Crystal record: KNa2PO4 (I-42m)

KNa2PO4 was modelled from KAg2PO4 (I-42m; itself a constructed crystal) by replacing Ag by Na.

Structure relaxed by r2SCAN in the program VASP. Also run on that structure: the hybrid HSE06 (VASP) and RPA@r2SCAN (VASP). Relaxed separately: PBEsol (VASP).

Computing times, on virtual CPUs of a shared Intel Xeon server
Method | k-points | One run
r2SCAN (VASP) | 10×10×10 | 6.4 min on 2 CPUs
PBEsol (VASP) | 10×10×10 | 2.4 min on 1 CPU
HSE06 (VASP) | 10×10×10 | 73 min on 16 CPUs
RPA@r2SCAN (VASP) | n/a | 38 min on 16 CPUs
HSE06+BSE (VASP) | 7×7×7 | 20 min on 16 CPUs
One run is the wall time to compute the 8-atom cell from scratch, at fixed geometry with those k-points, plus any analysis of its bands, orbitals and charges, which differs between methods. HSE06 (VASP) takes its exact exchange from every second k-point along each axis. The time of a method with +BSE in its name includes its semilocal bands and screening, but not the run whose gap it borrows. The RPA's time for a cell covers about twenty starts of its program, on the primitive cell and several k-meshes, which count as one run.

The formation energy's elemental references include orthorhombic P. The RPA's numerical error is about 5 meV per atom in a crystal with a clear gap and 15 in one without, or at times three times that, so it doesn't resolve smaller differences.

The crystal is tetragonal (I-42m). Its primitive cell in extended XYZ format, in Å:
8
Lattice="-2.7882 2.7882 3.5424 2.7882 -2.7882 3.5424 2.7882 2.7882 -3.5424" pbc="T T T"
O 0.901 0.901 2.662
O 0.901 -0.901 4.423
O 1.887 1.887 -0.88
O -0.901 0.901 4.423
P 0 0 3.542
K 0 0 0
Na 0 2.788 1.771
Na 2.788 0 1.771

K has 8 O at 2.81 to 2.95 Å; Na has 4 O at 2.27 Å; P has 4 O at 1.55 Å.

At 0 K, the machine-learned potential MACE-MPA-0 finds no imaginary vibration in a supercell of 64 atoms.

Property | r2SCAN | HSE06 | PBEsol | RPA@r2SCAN
Band gap (eV) | 5.11 | 6.21 | 4.31 | n/a
Formation energy (eV/atom) | −2.429 | n/a | −2.260 | −2.418
Volume per atom (Å³) | 13.77 | n/a | 13.95 | n/a
Harmonic-mean electron mass (m_e) | 0.499 | n/a | 0.484 | n/a

In r2SCAN the gap is indirect; the valence edge is mainly O p; the conduction edge is mainly O s and Na s. Excitons were added by the Bethe-Salpeter equation (HSE06+BSE, in VASP), on r2SCAN bands moved rigidly to the gap of HSE06. In tests, such excitons' binding energies lay 10 to 90% above those of published calculations. The ions are held still. In a polar crystal their screening weakens the real binding, at times severalfold if it is well under 1 eV. The equation's k-mesh and limited bands can put its refractive index 5% off, or 10% near the absorption edge. HSE06's gap is often 1 to 3 eV too narrow in a wide-gap crystal, and about 1 eV in a thin film, which puts the excitons too low by as much, and an index up to 15% too high. In HSE06+BSE, the lowest direct exciton's binding energy is 1.38 eV and the mean refractive index at 589 nm is 1.58. The binding energy counts from the smallest direct gap, and that exciton is dark or weak.